Relaxed structures: YOBr on MoO3

In the stack, the two sheets are strained by up to about 3% to share a cell.

The stack (Br10Mo10O40Y10), relaxed in r2SCAN+rVV10:
70
Lattice="8.4164 0 0 0.1805 8.5488 0 0 0 28.8986" pbc="T T F"
O 5.859 1.168 7.025
O 2.528 2.878 7.026
O 7.618 4.589 7.025
O 4.284 6.297 7.026
O 0.955 8.008 7.026
Mo 5.805 1.057 8.689
Mo 2.473 2.767 8.691
Mo 7.557 4.479 8.69
Mo 4.228 6.188 8.691
Mo 0.899 7.897 8.69
O 1.675 1.215 8.939
O 6.761 2.924 8.937
O 3.431 4.634 8.94
O 8.518 6.344 8.94
O 5.187 8.053 8.94
O 7.582 0.424 9.197
O 4.253 2.134 9.198
O 0.921 3.846 9.199
O 6.007 5.554 9.198
O 2.678 7.265 9.199
O 5.92 1.285 11.088
O 2.592 2.996 11.07
O 7.673 4.706 11.086
O 4.345 6.413 11.091
O 1.014 8.126 11.085
O 3.411 0.493 11.34
O 0.08 2.205 11.332
O 5.167 3.915 11.348
O 1.835 5.628 11.342
O 6.921 7.335 11.35
Mo 7.701 0.654 11.593
Mo 4.368 2.361 11.587
Mo 1.04 4.071 11.579
Mo 6.123 5.781 11.601
Mo 2.792 7.491 11.596
O 1.001 3.936 13.241
O 7.651 0.559 13.259
O 4.289 2.243 13.25
O 6.072 5.669 13.267
O 2.723 7.389 13.261
Br 2.011 1.031 16.28
Br 5.432 2.738 16.308
Br 0.388 4.458 16.33
Br 3.804 6.143 16.297
Br 7.198 7.853 16.308
Y 4.519 0.169 17.964
Y 7.92 1.881 17.965
Y 2.908 3.591 17.965
Y 6.311 5.299 17.968
Y 1.294 7.007 17.965
O 0.31 0.171 19.11
O 6.219 1.025 19.104
O 3.713 1.879 19.11
O 1.207 2.734 19.102
O 7.115 3.588 19.119
O 4.608 4.444 19.106
O 2.103 5.299 19.114
O 8.011 6.155 19.111
O 5.503 7.01 19.113
O 2.997 7.864 19.101
Y 2.011 1.025 20.25
Y 5.413 2.734 20.253
Y 0.401 4.444 20.253
Y 3.803 6.155 20.253
Y 7.205 7.865 20.253
Br 4.517 0.17 21.916
Br 7.923 1.879 21.915
Br 2.907 3.589 21.916
Br 6.309 5.298 21.916
Br 1.297 7.01 21.914
